Crystal record: In2GaAuO6 (P-1)

In2GaAuO6 was modelled from Sc3AuO6 (P-1; itself a constructed crystal) by replacing 66.7% of the Sc by In in an ordered pattern, then replacing Sc by Ga.

How was it computed?
We optimised the atoms and lattice with plane-wave r2SCAN, keeping the symmetry. For comparison we relaxed it with the hybrid HSE06 and PBEsol.

Computing times, on virtual CPUs of a shared AMD EPYC server
Method | k-points | One run
r2SCAN | 8×5×4 | 86 s on 1 CPU
PBEsol | 8×5×4 | 62 s on 1 CPU
r2SCAN (second run) | 8×5×4 | 48 s on 1 CPU
HSE06 | 5×3×3 | 74 s on 1 CPU
r2SCAN0+SOC | 5×3×3 | 3 min on 4 CPUs
One run is the wall time to compute the 10-atom cell from scratch, at fixed geometry with those k-points, plus any analysis of its bands, orbitals and charges, which differs between methods. Semilocal runs correct the energies, forces and stresses of HSE06 and r2SCAN0+SOC for a coarse k-mesh, and a single run's time leaves them out.

The HSE06 k-mesh is coarse, which can put its gap about 0.05 eV off.

What does the calculation predict?
Property | Method and value
Band gap (eV) | r2SCAN gives 1.95, HSE06 gives 3.04, PBEsol gives 1.30
Formation energy (eV/atom) | r2SCAN gives −1.435, HSE06 gives −1.226, PBEsol gives −1.298
Volume per atom (Å³) | r2SCAN gives 11.56, HSE06 gives 11.51, PBEsol gives 11.57
Mean static permittivity | r2SCAN gives 16.6, PBEsol gives 16.2
Bulk modulus (GPa) | HSE06 gives 176, PBEsol gives 169

In r2SCAN the gap is indirect; the valence edge is mainly O p; the conduction edge is mainly In s and O s. r2SCAN0 typically makes a semiconductor's gap 0.7 eV too wide. The hybrid r2SCAN0+SOC in a DFT program disagrees on the band gap, giving 4.28 eV.

What is known of its stability?
At 0 K, r2SCAN finds no imaginary vibration at the zone centre.

Where are the atoms?
data_In2GaAuO6
_symmetry_space_group_name_H-M 'P-1'
_symmetry_Int_Tables_number 2
_cell_length_a 3.235
_cell_length_b 5.326
_cell_length_c 6.859
_cell_angle_alpha 85.71
_cell_angle_beta 78.89
_cell_angle_gamma 89.7
loop_
_atom_site_label
_atom_site_fract_x
_atom_site_fract_y
_atom_site_fract_z
O1 0.1067 0.171 0.236
O2 0.1839 0.6635 0.0919
O3 0.4607 0.2391 0.5427
Ga1 0 0 0.5
In1 0.6147 0.4664 0.2474
Au1 0 0 0